Relaxed surfaces of Sc2CuSb4 (P-4m2)

Miller indices refer to the conventional cell with roughly a = 4.2 Å, c = 9.1 Å. A slab's termination, or an adsorbate's site, needn't be the most stable one. Unless it was free, the lattice is the bulk crystal's, which may come from another functional.

A (001) slab with Sb2 beyond the crystal's formula (CuSb6Sc2), relaxed in r2SCAN:
9
Lattice="4.2325 0 0 0 4.2325 0 0 0 23.9364" pbc="T T F"
Sb 2.116 2.116 7.122
Sb 0 0 7.603
Sc 2.116 0 9.841
Sb 0 2.116 10.609
Cu 0 0 11.968
Sb 2.116 0 13.328
Sc 0 2.116 14.096
Sb 0 0 16.333
Sb 2.116 2.116 16.814

A (001) slab with Sb6 beyond the crystal's formula (CuSb10Sc2), relaxed in r2SCAN:
13
Lattice="4.2325 0 0 0 4.2325 0 0 0 30.2767" pbc="T T F"
Sb 0.501 0.256 7.653
Sb 2.461 2.34 7.671
Sb 0.424 0.211 10.648
Sb 2.654 2.361 10.631
Sc 2.409 0.304 13.042
Sb 0.31 2.409 13.728
Cu 0.29 0.29 15.138
Sb 2.409 0.31 16.549
Sc 0.304 2.409 17.235
Sb 0.211 0.424 19.629
Sb 2.361 2.654 19.646
Sb 0.256 0.501 22.624
Sb 2.34 2.461 22.606

A (001) slab with CuSb2Sc2 beyond the crystal's formula (Cu4Sb14Sc8), relaxed in r2SCAN:
26
Lattice="5.9856 0 0 0 5.9856 0 0 0 32.9729" pbc="T T F"
Sb 2.993 0 8.168
Sc 4.561 1.568 10.097
Sc 1.425 4.418 10.097
Sb 1.477 1.516 10.186
Sb 4.509 4.469 10.186
Cu 0 0 11.787
Cu 2.993 2.993 11.787
Sb 4.509 1.516 13.202
Sb 1.477 4.469 13.202
Sc 1.487 1.506 14.194
Sc 4.499 4.479 14.194
Sb 0 0 16.486
Sb 2.993 0 16.486
Sb 0 2.993 16.486
Sb 2.993 2.993 16.486
Sc 4.499 1.506 18.779
Sc 1.487 4.479 18.779
Sb 1.477 1.516 19.771
Sb 4.509 4.469 19.771
Cu 0 0 21.186
Cu 2.993 2.993 21.186
Sb 4.509 1.516 22.787
Sb 1.477 4.469 22.787
Sc 1.425 1.568 22.876
Sc 4.561 4.418 22.876
Sb 2.993 0 24.805
